Relaxed surfaces of MoTi2Hf (F-43m)

Miller indices refer to the conventional cell with roughly a = 6.5 Å. A slab's termination, or an adsorbate's site, needn't be the most stable one. Unless it was free, the lattice is the bulk crystal's, which may come from another functional.

A (110) slab (5 Hf, 5 Mo and 10 Ti atoms, net moment 3.9 μB), relaxed in PBEsol with the first 4 atoms held:
20
Lattice="4.5903 0 0 0 6.4916 0 0 0 24.1805" pbc="T T F"
Mo 0 0 12.09
Ti 2.295 1.623 12.09
Ti 0 3.246 12.09
Hf 2.295 4.869 12.09
Ti 0 3.146 7.382
Hf 2.295 4.79 7.487
Ti 2.295 1.636 7.645
Mo 0 6.442 7.815
Ti 2.295 6.447 9.655
Hf 0 1.631 9.838
Mo 2.295 3.241 9.812
Ti 0 4.836 9.762
Hf 0 1.631 14.343
Mo 2.295 3.241 14.368
Ti 0 4.836 14.419
Ti 2.295 6.447 14.526
Mo 0 6.442 16.366
Ti 2.295 1.636 16.536
Hf 2.295 4.79 16.693
Ti 0 3.146 16.799

A (100) slab (4 Hf, 4 Mo and 8 Ti atoms, net moment 2.5 μB), relaxed in PBEsol with the first 8 atoms held:
16
Lattice="4.5903 0 0 0 4.5903 0 0 0 26.3603" pbc="T T F"
Ti 2.295 0 10.746
Hf 0 2.295 10.746
Mo 0 0 12.369
Ti 2.295 2.295 12.369
Hf 2.295 0 13.992
Ti 0 2.295 13.992
Ti 0 0 15.615
Mo 2.295 2.295 15.615
Hf 2.295 0 7.568
Ti 0 2.295 7.714
Mo 2.295 2.295 9.07
Ti 0 0 9.175
Ti 2.295 0 17.201
Hf 0 2.295 17.177
Mo 0 0 18.499
Ti 2.295 2.295 18.798

A (210) slab (16 Hf, 16 Mo and 32 Ti atoms, net moment 3.3 μB), relaxed in PBEsol with the first 20 atoms held:
64
Lattice="6.4916 0 0 0 14.5157 0 0 0 26.6126" pbc="T T F"
Hf 1.623 3.629 11.855
Ti 4.869 3.629 11.855
Ti 1.623 10.887 11.855
Hf 4.869 10.887 11.855
Mo 0 1.452 12.58
Ti 3.246 1.452 12.58
Ti 0 8.709 12.58
Mo 3.246 8.709 12.58
Ti 1.623 6.532 13.306
Hf 4.869 6.532 13.306
Hf 1.623 13.79 13.306
Ti 4.869 13.79 13.306
Ti 0 4.355 14.032
Mo 3.246 4.355 14.032
Mo 0 11.613 14.032
Ti 3.246 11.613 14.032
Ti 1.623 2.177 14.758
Hf 4.869 2.177 14.758
Hf 1.623 9.435 14.758
Ti 4.869 9.435 14.758
Hf 1.735 2.206 7.674
Ti 4.843 2.051 7.824
Ti 3.221 14.432 8.117
Ti 5.826 8.281 8.224
Mo 0.162 0.082 8.525
Mo 3.473 7.283 8.576
Hf 4.997 5.141 8.907
Hf 1.749 12.23 8.954
Ti 4.887 12.38 9.012
Ti 1.675 5.075 9.062
Ti 3.6 9.952 9.363
Ti 0.017 2.848 9.672
Mo 3.296 2.928 9.699
Mo 6.375 10.219 9.785
Hf 1.59 8.034 10.303
Ti 1.691 0.695 10.375
Hf 4.868 0.692 10.433
Ti 4.827 7.917 10.618
Ti 3.213 5.823 11.011
Ti 0.077 13.01 10.97
Mo 0.053 5.78 11.126
Mo 3.254 13.055 11.13
Mo 3.299 0.027 15.487
Mo 0.008 7.267 15.482
Ti 3.323 7.312 15.643
Ti 6.459 14.499 15.601
Ti 1.581 12.405 15.995
Hf 1.622 5.114 16.179
Ti 4.937 5.111 16.237
Hf 4.836 12.288 16.31
Mo 3.129 10.103 16.828
Mo 0.05 2.878 16.914
Ti 3.263 2.958 16.941
Ti 0.354 10.37 17.25
Ti 4.921 0.732 17.551
Ti 1.641 7.942 17.601
Hf 1.751 0.666 17.705
Hf 4.994 8.092 17.659
Mo 0.227 13.039 18.037
Mo 3.408 5.724 18.088
Ti 2.58 12.041 18.389
Ti 6.467 5.89 18.495
Ti 1.597 3.755 18.789
Hf 4.981 3.601 18.938

A (311) slab (6 Hf, 6 Mo and 12 Ti atoms, net moment 3 μB), relaxed in PBEsol with the first 10 atoms held:
24
Lattice="4.5903 0 0 -2.2951 7.6121 0 0 0 26.2545" pbc="T T F"
Ti 2.295 4.844 10.925
Ti 2.295 2.076 11.415
Hf 0 6.92 11.904
Mo 0 4.152 12.393
Ti 0 1.384 12.883
Ti 2.295 6.228 13.372
Hf 2.295 3.46 13.861
Mo 2.295 0.692 14.351
Ti 0 5.536 14.84
Ti 0 2.768 15.329
Ti 0 3.979 7.388
Hf 2.295 6.279 8.07
Mo 2.295 3.639 8.665
Ti 2.295 0.667 9.099
Ti 0 5.464 9.497
Hf 0 2.65 9.924
Mo 2.295 7.536 10.431
Hf 2.295 7.581 15.731
Mo 2.295 4.837 16.289
Ti 2.295 2.102 16.708
Ti 0 7.139 17.458
Hf 0 4.203 17.731
Mo 0 1.284 17.901
Ti 2.295 6.234 18.412

A (310) slab (10 Hf, 10 Mo and 20 Ti atoms, net moment 1.4 μB), relaxed in PBEsol with the first 16 atoms held:
40
Lattice="6.4916 0 0 0 10.2642 0 0 0 24.2377" pbc="T T F"
Hf 1.623 4.106 10.579
Ti 4.869 4.106 10.579
Ti 0 9.238 10.579
Mo 3.246 9.238 10.579
Mo 0 2.053 11.606
Ti 3.246 2.053 11.606
Ti 1.623 7.185 11.606
Hf 4.869 7.185 11.606
Hf 1.623 0 12.632
Ti 4.869 0 12.632
Ti 0 5.132 12.632
Mo 3.246 5.132 12.632
Ti 1.623 3.079 13.658
Hf 4.869 3.079 13.658
Mo 0 8.211 13.658
Ti 3.246 8.211 13.658
Ti 2.57 1.026 7.379
Hf 5.035 5.115 7.689
Ti 1.594 5.156 7.713
Mo 0.21 0.102 7.856
Ti 0.282 2.856 8.273
Hf 1.736 8.306 8.485
Mo 3.163 3.211 8.639
Ti 4.954 8.246 8.646
Hf 4.819 1.045 9.47
Ti 3.287 6.104 9.48
Mo 0.047 6.222 9.574
Ti 1.562 1.021 9.771
Ti 4.807 6.163 14.467
Mo 3.293 0.963 14.664
Ti 0.041 1.081 14.757
Hf 1.574 6.14 14.768
Mo 6.409 3.974 15.599
Ti 1.708 9.203 15.592
Hf 4.982 9.143 15.753
Ti 3.527 4.328 15.965
Mo 3.456 7.083 16.381
Ti 4.84 2.029 16.525
Hf 1.79 2.07 16.548
Ti 5.815 6.159 16.859
